Relaxed surfaces of Ag2SnFeS4 (I-4)

Miller indices refer to the conventional cell with roughly a = 5.8 Å, c = 10.8 Å. A slab's termination, or an adsorbate's site, needn't be the most stable one. Unless it was free, the lattice is the bulk crystal's, which may come from another functional.

A (101) slab (8 Ag, 4 Fe, 16 S and 4 Sn atoms, net moment 0.1 μB), relaxed in r2SCAN with the first 18 atoms held:
32
Lattice="5.7706 0 0 2.8853 6.2234 0 0 0 34.0983" pbc="T T F"
S 4.381 3.342 11.559
Ag 5.771 5.351 12.313
S 1.286 1.039 12.881
Ag 2.885 2.908 13.591
S 7.161 4.824 14.393
Sn 5.771 0.465 14.869
S 4.484 2.426 15.531
Fe 5.771 4.246 16.148
S 4.381 6.017 16.672
Ag 2.885 1.803 17.426
S 7.057 3.715 17.994
Ag 2.885 5.583 18.704
S 4.275 1.276 19.506
Sn 5.771 3.14 19.982
S 4.484 5.101 20.644
Fe 2.885 0.697 21.261
S 1.495 2.469 21.785
Ag 2.885 4.478 22.539
S 3.846 4.631 7.578
Ag 5.626 3.172 8.086
Ag 5.495 5.98 8.855
S 1.51 2.033 9.308
Sn 2.902 4.02 9.737
S 7.384 5.987 10.418
Fe 5.781 1.584 11.047
S 4.181 0.181 23.082
Ag 5.995 1.828 23.948
S 4.452 3.836 24.433
Sn 5.86 5.733 25.121
Fe 2.537 3.381 25.582
S 1.626 1.323 25.944
S 7.39 5.015 26.777

A (100) slab (16 Ag, 8 Fe, 32 S and 8 Sn atoms), relaxed in r2SCAN with the first 24 atoms held:
64
Lattice="11.5412 0 0 5.7706 11.0283 0 0 0 25.8357" pbc="T T F"
Sn 2.885 0 11.475
Sn 8.656 0 11.475
Ag 5.771 2.757 11.475
Ag 11.541 2.757 11.475
Ag 2.885 5.514 11.475
Ag 8.656 5.514 11.475
Fe 5.771 8.271 11.475
Fe 11.541 8.271 11.475
S 7.161 9.598 12.761
S 12.931 9.598 12.761
S 4.484 6.945 12.865
S 10.255 6.945 12.865
S 4.172 1.431 12.971
S 9.942 1.431 12.971
S 7.266 4.084 13.074
S 13.037 4.084 13.074
Ag 0 0 14.361
Ag 5.771 0 14.361
Fe 2.885 2.757 14.361
Fe 8.656 2.757 14.361
Sn 5.771 5.514 14.361
Sn 11.541 5.514 14.361
Ag 8.656 8.271 14.361
Ag 14.426 8.271 14.361
S 3.855 1.749 7.039
S 9.626 1.749 7.039
S 7.338 3.965 7.257
S 13.109 3.965 7.257
Sn 5.601 5.444 8.221
Sn 11.371 5.444 8.221
Fe 2.883 2.843 8.555
Fe 8.654 2.843 8.555
Ag 5.28 1.019 8.812
Ag 11.051 1.019 8.812
Ag 8.712 8.035 9.781
Ag 14.483 8.035 9.781
S 4.272 4.091 9.912
S 10.042 4.091 9.912
S 1.628 1.466 9.993
S 7.399 1.466 9.993
S 6.804 6.707 10.118
S 12.574 6.707 10.118
S 10.301 9.761 10.152
S 16.072 9.761 10.152
S 1.854 1.208 15.716
S 7.625 1.208 15.716
S 4.124 4.245 15.687
S 9.895 4.245 15.687
S 7.026 6.982 15.835
S 12.796 6.982 15.835
S 10.159 9.603 15.924
S 15.929 9.603 15.924
Ag 5.705 2.516 16.064
Ag 11.476 2.516 16.064
Ag 9.117 6.554 17.048
Ag 14.887 6.554 17.048
Fe 5.774 8.354 17.289
Fe 11.545 8.354 17.289
Sn 8.837 10.965 17.617
Sn 14.608 10.965 17.617
S 7.096 9.496 18.573
S 12.867 9.496 18.573
S 4.823 7.218 18.793
S 10.594 7.218 18.793

A (101) slab (8 Ag, 4 Fe, 16 S and 4 Sn atoms), relaxed in r2SCAN with the first 18 atoms held:
32
Lattice="5.7706 0 0 2.8853 6.2234 0 0 0 34.1418" pbc="T T F"
S 1.286 1.039 11.603
Ag 2.885 2.908 12.313
S 7.161 4.824 13.115
Sn 5.771 0.465 13.591
S 4.484 2.426 14.253
Fe 5.771 4.246 14.869
S 4.381 6.017 15.394
Ag 2.885 1.803 16.148
S 7.057 3.715 16.716
Ag 2.885 5.583 17.426
S 4.275 1.276 18.228
Sn 5.771 3.14 18.704
S 4.484 5.101 19.366
Fe 2.885 0.697 19.982
S 1.495 2.469 20.507
Ag 2.885 4.478 21.261
S 4.172 0.167 21.829
Ag 5.771 2.035 22.539
S 1.184 2.258 7.927
Sn 3.133 3.998 8.047
Ag 2.758 0.578 8.461
S 7.579 5.786 9.353
Fe 5.763 1.57 9.741
S 4.291 3.238 10.24
Ag 5.667 5.208 11.027
S 4.302 3.987 23.262
Sn 5.835 5.773 23.874
S 1.685 1.558 24.436
Fe 2.978 3.409 25.133
S 7.302 5.139 25.659
Ag 5.336 1.25 25.806
S 4.262 3.151 26.802

A (112) slab (16 Ag, 8 Fe, 32 S and 8 Sn atoms), relaxed in r2SCAN with the first 32 atoms held:
64
Lattice="10.6609 0 0 -1.8332 10.5021 0 0 0 25.21" pbc="T T F"
Sn 6.247 1.09 10.48
Ag 10.016 2.403 10.48
Ag 3.124 3.716 10.48
Fe 6.892 5.029 10.48
Sn 0 6.342 10.48
Ag 3.769 7.654 10.48
Ag 7.537 8.967 10.48
Fe 0.645 10.28 10.48
S 3.945 1.408 11.212
S 7.627 2.962 11.21
S 8.359 6.659 11.212
S 1.38 8.213 11.21
S 0.372 0.212 11.328
S 4.786 5.464 11.328
S 0.822 4.263 11.45
S 5.236 9.514 11.45
Sn 0.271 0.323 13.76
Ag 4.04 1.636 13.76
Ag 7.809 2.948 13.76
Fe 0.917 4.261 13.76
Sn 4.685 5.574 13.76
Ag 8.454 6.887 13.76
Ag 1.562 8.2 13.76
Fe 5.33 9.512 13.76
S 8.63 0.641 14.492
S 1.651 2.194 14.49
S 2.383 5.892 14.492
S 6.065 7.445 14.49
S 9.471 4.696 14.608
S 3.224 9.947 14.608
S 5.508 3.495 14.73
S -0.739 8.746 14.73
Sn 1.577 1.602 6.611
Sn 5.991 6.853 6.611
S 10.066 1.957 7.917
S 2.757 3.485 7.883
S 3.819 7.208 7.917
S 7.171 8.736 7.883
Fe 8.475 0.392 7.98
S 6.278 0.988 8.023
Ag 5.162 3.321 7.991
Ag 9.179 4.202 7.955
Fe 2.228 5.643 7.98
S 0.031 6.239 8.023
Ag -1.085 8.572 7.991
Ag 2.932 9.453 7.955
S 6.882 5.034 8.176
S 0.635 10.285 8.176
Fe 5.578 3.545 17.095
Sn 9.362 4.802 17.099
Fe -0.669 8.796 17.095
Sn 3.115 10.053 17.099
Ag 8.807 0.96 17.206
Ag 1.877 2.367 17.207
Ag 2.56 6.211 17.206
Ag 6.291 7.618 17.207
S 6.349 1.469 17.648
S 0.102 6.72 17.648
S 7.044 5.204 17.699
S 0.796 10.455 17.699
S 3.6 4.036 17.79
S 8.014 9.287 17.79
S -0.434 2.824 18.061
S 3.98 8.075 18.061

A (123) slab (12 Ag, 6 Fe, 24 S and 6 Sn atoms, net moment 0.7 μB), relaxed in r2SCAN with the first 18 atoms held:
48
Lattice="6.8597 0 0 2.4272 12.6731 0 0 0 26.7977" pbc="T T F"
Sn 6.86 3.941 11.149
S 6.88 12.311 11.424
Ag 3.43 1.971 11.677
S 3.665 10.442 12.045
Ag 0 0 12.205
S 6.967 8.686 12.518
Fe 5.857 10.702 12.733
S 3.489 6.581 12.833
Sn 2.427 8.732 13.261
S 6.88 4.428 13.537
Ag 5.857 6.761 13.789
S 3.665 2.559 14.157
Ag 2.427 4.79 14.317
S 6.967 0.803 14.63
Fe 5.857 2.82 14.845
S 5.916 11.371 14.946
Sn 2.427 0.849 15.373
S 2.447 9.218 15.649
S 1.982 2.404 6.94
S 5.7 0.801 7.832
Ag 1.632 4.302 8.261
Fe 1.034 1.07 8.446
Ag 4.004 2.576 8.361
S 4.54 11.74 8.446
S 7.869 9.629 8.534
Sn 6.911 11.722 9.012
S 4.26 7.453 9.269
Ag 3.32 9.763 9.489
S 1.134 5.813 10.032
Ag 6.508 8.133 9.982
S 4.534 3.925 10.416
Fe 3.42 5.991 10.582
S 1.054 1.788 10.726
Ag 8.255 11.545 16.041
S 6.059 7.335 16.224
Ag 4.88 9.589 16.622
S 2.643 5.699 16.678
Fe 8.219 7.588 16.93
S 5.802 3.582 16.985
Ag 1.405 3.659 17.212
S 2.463 1.363 17.748
Ag 5.058 1.391 17.816
Sn 4.877 5.879 17.973
Fe 3.933 11.994 18.338
S 8.554 11.996 18.509
S 8.355 8.133 19.028
S 5.027 10.229 19.023
Sn 7.387 10.213 20.051

A (213) slab (12 Ag, 6 Fe, 24 S and 6 Sn atoms, net moment 0.4 μB), relaxed in r2SCAN with the first 18 atoms held:
48
Lattice="6.8597 0 0 2.4272 12.6731 0 0 0 26.9348" pbc="T T F"
Fe 7.862 9.005 11.286
S 0.943 0.595 11.424
Ag 4.433 10.975 11.814
S 4.325 2.575 12.203
Ag 5.435 0.273 12.342
S 7.627 4.333 12.672
Sn 2.005 2.244 12.87
S 4.413 6.262 13.069
Fe 5.435 4.214 13.398
S 7.803 8.477 13.537
Ag 2.005 6.185 13.926
S 4.325 10.458 14.315
Ag 5.435 8.156 14.454
S 7.627 12.216 14.784
Sn 2.005 10.126 14.982
S 1.985 1.471 15.181
Fe 5.435 12.097 15.51
S 5.376 3.687 15.649
S 5.84 10.482 7.07
S 9.171 12.271 8.001
Ag 6.394 8.651 8.435
S 3.187 1.402 8.51
Ag 3.821 10.338 8.553
Sn 6.852 12.008 8.635
S 6.911 3.167 8.855
Fe 0.988 1.254 9.152
S 3.47 5.449 9.15
Ag 4.572 3.228 9.644
Ag 1.269 4.879 10.125
S 6.818 7.202 10.249
S 3.198 9.07 10.601
Sn 4.407 6.916 10.716
S 6.855 11.066 10.947
Ag 6.44 1.368 16.273
S 1.901 5.457 16.375
Ag 3.137 3.12 16.772
Fe 3.013 7.341 16.816
S 5.275 7.335 16.924
Sn 6.466 5.197 17.2
S 2.068 9.35 17.318
Ag 6.414 9.42 17.479
S 5.472 11.635 17.738
Ag 3.046 11.63 18.028
S 6.161 0.837 18.757
Fe 0.62 2.656 19.02
S 2.853 2.631 19.174
S 6.417 4.591 19.465
Sn 3.818 0.41 19.796

A (211) slab (12 Ag, 6 Fe, 24 S and 6 Sn atoms, net moment 1.4 μB), relaxed in r2SCAN with the first 24 atoms held:
48
Lattice="6.8597 0 0 0.4218 10.6526 0 0 0 30.105" pbc="T T F"
S 2.447 5.22 11.409
Ag 4.854 6.06 11.597
S 3.489 1.381 11.786
Ag 5.857 2.248 12.226
S 4.962 8.472 12.438
Sn 0.422 9.09 12.854
S 6.092 4.574 13.269
Fe 1.425 5.278 13.482
S 6.88 0.627 13.922
Ag 2.427 1.467 14.11
S 1.484 7.44 14.299
Ag 3.852 8.308 14.738
S 2.534 3.879 14.95
Sn 4.854 4.497 15.367
S 4.087 10.634 15.782
Fe 5.857 0.685 15.995
S 4.874 6.687 16.435
Ag 0.422 7.527 16.623
S 5.916 2.847 16.812
Ag 1.425 3.715 17.251
S 0.529 9.939 17.463
Sn 2.849 10.556 17.879
S 1.66 6.041 18.295
Fe 3.852 6.745 18.508
S 3.544 3.331 8.187
Ag 4.015 1.012 8.337
S 4.783 9.421 8.892
S 5.646 6.152 9.143
Fe 5.505 4.005 9.227
Ag 6.816 10.589 9.655
S 0.139 2.355 9.881
Ag 0.836 6.691 10.226
Sn 2.431 3.056 10.326
S 1.687 9.078 10.759
Fe 3.891 9.853 10.876
S 2.451 2.118 18.892
Ag 4.905 3.011 19.184
S 3.97 8.917 19.286
Ag 6.435 9.506 19.88
S 4.945 5.389 20
Sn 0.432 5.957 20.422
S 6.003 1.301 20.713
Fe 1.253 2.113 20.921
Ag 2.362 9.362 21.199
S 0.407 7.977 21.676
S 1.426 4.187 21.759
Sn 4.391 2.608 22.21
S 2.527 0.887 22.299

A (102) slab (24 Ag, 12 Fe, 48 S and 12 Sn atoms), relaxed in r2SCAN with the first 32 atoms held:
96
Lattice="11.5412 0 0 5.7706 15.9632 0 0 0 24.5865" pbc="T T F"
S 7.161 6.2 11.19
S 12.931 6.2 11.19
S 7.37 10.337 11.187
S 13.14 10.337 11.187
Sn 5.771 0.363 11.261
Sn 11.541 0.363 11.261
S 1.286 2.432 11.26
S 7.057 2.432 11.26
Fe 5.771 4.353 11.261
Fe 11.541 4.353 11.261
Ag 5.771 8.344 11.261
Ag 11.541 8.344 11.261
Ag 5.771 12.335 11.261
Ag 11.541 12.335 11.261
S 7.266 14.407 11.407
S 13.037 14.407 11.407
S 4.275 0.304 13.184
S 10.046 0.304 13.184
S 4.484 4.442 13.18
S 10.255 4.442 13.18
Ag 2.885 2.449 13.254
Ag 8.656 2.449 13.254
Ag 2.885 6.439 13.254
Ag 8.656 6.439 13.254
Sn 8.656 10.43 13.254
Sn 14.426 10.43 13.254
S 9.942 12.5 13.253
S 15.713 12.5 13.253
Fe 8.656 14.421 13.254
Fe 14.426 14.421 13.254
S 4.381 8.512 13.4
S 10.151 8.512 13.4
Sn 5.502 12.124 6.921
Sn 11.272 12.124 6.921
S 1.461 1.884 6.955
S 7.232 1.884 6.955
S 7.068 14.123 7.137
S 12.838 14.123 7.137
S 7.364 6.124 7.204
S 13.134 6.124 7.204
S 7.304 10.373 7.535
S 13.074 10.373 7.535
Fe 0.542 0.131 7.811
Fe 6.312 0.131 7.811
Ag 6.26 3.937 7.829
Ag 12.03 3.937 7.829
Ag 6.209 8.195 7.892
Ag 11.979 8.195 7.892
Ag 2.768 2.237 9.041
Ag 8.538 2.237 9.041
Ag 8.546 14.145 9.132
Ag 14.317 14.145 9.132
S 4.466 0.224 9.226
S 10.237 0.224 9.226
Sn 2.846 6.233 9.197
Sn 8.617 6.233 9.197
S 10.079 12.1 9.244
S 15.85 12.1 9.244
S 4.127 8.346 9.287
S 9.897 8.346 9.287
Fe 8.684 10.336 9.256
Fe 14.454 10.336 9.256
S 4.332 4.294 9.448
S 10.103 4.294 9.448
S 7.394 14.528 15.065
S 13.164 14.528 15.065
S 6.995 6.627 15.201
S 12.766 6.627 15.201
S 7.165 10.442 15.19
S 12.936 10.442 15.19
S 1.39 2.53 15.323
S 7.16 2.53 15.323
Sn 5.762 4.51 15.266
Sn 11.532 4.51 15.266
Fe 5.751 8.596 15.311
Fe 11.522 8.596 15.311
Ag 5.637 0.363 15.419
Ag 11.407 0.363 15.419
Ag 5.648 12.68 15.419
Ag 11.419 12.68 15.419
Ag 3.324 6.716 16.539
Ag 9.095 6.716 16.539
Fe 3.303 2.552 16.567
Fe 9.074 2.552 16.567
Ag 9.207 10.918 16.707
Ag 14.978 10.918 16.707
S 4.548 8.736 17.096
S 10.318 8.736 17.096
S 4.323 4.495 17.187
S 10.094 4.495 17.187
S 4.146 0.678 17.364
S 9.916 0.678 17.364
Sn 8.384 14.595 17.5
Sn 14.155 14.595 17.5
S 10.204 12.939 17.568
S 15.975 12.939 17.568
